Relaxed point defects in GaN (P63mc)

Each is one defect in a periodic cell, named by the atoms that it adds and removes. Nearby atoms may have rearranged, and its site needn't be the most stable one. Unless it was free, the lattice is the bulk crystal's, which may come from another functional.

Os in place of one Ga atom (Ga35N36Os, charge -3), loosely relaxed in HSE06:
72
Lattice="9.5494 0 0 4.7747 8.27 0 0 0 10.3669" pbc="T T T"
Ga 12.862 7.463 0.035
Ga 6.223 7.49 0.054
Os 9.559 1.492 0.513
N 3.207 1.814 1.924
N 6.358 1.816 1.922
N 4.781 4.556 1.949
N 7.953 4.615 1.954
N 11.158 4.613 1.952
N 6.402 7.246 2.021
N 12.707 7.247 2
N 9.554 7.336 1.955
N 9.559 2.014 2.411
Ga 1.577 0.863 2.491
Ga 7.99 0.863 2.48
Ga 4.783 0.908 2.556
Ga 3.17 3.648 2.56
Ga 6.392 3.648 2.56
Ga 9.555 3.824 2.641
Ga 4.779 6.399 2.586
Ga 7.976 6.416 2.606
Ga 11.134 6.416 2.602
N 1.632 0.898 4.517
N 4.784 0.909 4.523
N 7.939 0.896 4.508
N 3.182 3.677 4.526
N 6.384 3.674 4.527
N 4.781 6.409 4.543
N 9.557 3.771 4.606
N 7.979 6.432 4.562
N 11.135 6.433 4.56
Ga 9.558 1.86 5.024
Ga 6.379 1.827 5.15
Ga 3.191 1.829 5.151
Ga 4.783 4.577 5.172
Ga 7.958 4.613 5.228
Ga 11.157 4.613 5.227
Ga 6.375 7.35 5.155
Ga 9.557 7.352 5.208
Ga 12.737 7.351 5.155
N 9.55 1.867 7.011
N 3.202 1.846 7.093
N 6.356 1.843 7.094
N 4.778 4.577 7.117
N 6.359 7.338 7.09
N 12.741 7.334 7.091
N 7.942 4.609 7.159
N 11.16 4.606 7.159
N 9.551 7.35 7.158
Ga 1.564 0.936 7.696
Ga 7.992 0.931 7.697
Ga 4.778 0.927 7.782
Ga 3.184 3.668 7.783
Ga 6.371 3.668 7.782
Ga 9.55 3.657 7.82
Ga 4.777 6.425 7.757
Ga 11.163 6.446 7.826
Ga 7.934 6.451 7.83
N 1.63 0.929 9.562
N 7.945 0.914 9.566
N 4.785 0.947 9.726
N 3.19 3.684 9.726
N 6.376 3.683 9.725
N 9.549 3.799 9.7
N 4.778 6.38 9.683
N 7.909 6.492 9.763
N 11.188 6.479 9.76
Ga 3.125 1.833 10.324
Ga 6.448 1.831 10.323
Ga 9.55 7.358 10.349
Ga 4.783 4.584 10.356
Ga 7.989 4.616 10.352
Ga 11.116 4.603 10.351

Os in place of one Ga atom (Ga35N36Os, charge -2, atomic moments summing to 0.9 μB), relaxed in HSE06:
72
Lattice="9.5494 0 0 4.7747 8.27 0 0 0 10.3669" pbc="T T T"
Os 9.557 1.652 0.546
N 3.208 1.829 1.929
N 6.348 1.831 1.928
N 4.779 4.582 1.944
N 7.954 4.614 1.947
N 11.153 4.611 1.943
N 9.554 7.345 1.947
N 6.388 7.302 1.964
N 12.719 7.302 1.955
Ga 1.626 0.881 2.55
Ga 7.929 0.879 2.547
N 9.55 1.933 2.457
Ga 4.779 0.916 2.565
Ga 3.177 3.664 2.563
Ga 6.381 3.665 2.564
Ga 9.553 3.787 2.628
Ga 4.779 6.424 2.572
Ga 7.965 6.427 2.583
Ga 11.143 6.425 2.581
N 1.637 0.903 4.54
N 4.784 0.917 4.528
N 7.931 0.902 4.538
N 3.188 3.679 4.525
N 6.378 3.677 4.527
N 4.782 6.429 4.53
N 7.97 6.439 4.541
N 11.144 6.44 4.541
N 9.558 3.755 4.592
Ga 9.558 1.854 5.06
Ga 3.196 1.838 5.171
Ga 6.37 1.836 5.171
Ga 4.782 4.592 5.167
Ga 7.957 4.613 5.203
Ga 11.158 4.614 5.203
Ga 6.376 7.354 5.171
Ga 9.557 7.354 5.187
Ga 12.737 7.353 5.172
N 9.551 1.851 7.039
N 3.197 1.843 7.114
N 6.36 1.842 7.115
N 4.778 4.587 7.119
N 7.944 4.603 7.136
N 11.159 4.602 7.137
N 6.365 7.339 7.11
N 9.552 7.348 7.14
N 12.738 7.338 7.111
Ga 1.566 0.933 7.731
Ga 7.99 0.931 7.732
Ga 4.778 0.922 7.78
Ga 3.185 3.672 7.774
Ga 6.37 3.672 7.774
Ga 9.551 3.658 7.781
Ga 4.778 6.429 7.762
Ga 7.95 6.436 7.8
Ga 11.153 6.434 7.8
N 1.601 0.913 9.622
N 7.972 0.91 9.628
N 4.784 0.933 9.727
N 3.192 3.679 9.72
N 6.373 3.679 9.721
N 9.552 3.723 9.67
N 4.782 6.409 9.705
N 7.944 6.449 9.741
N 11.169 6.444 9.742
Ga 3.132 1.829 10.327
Ga 6.435 1.829 10.328
Ga 8.001 4.572 10.341
Ga 11.108 4.565 10.339
Ga 9.556 7.35 10.346
Ga 4.782 4.588 10.353
Ga 6.317 7.42 10.359
Ga 12.791 7.412 10.354
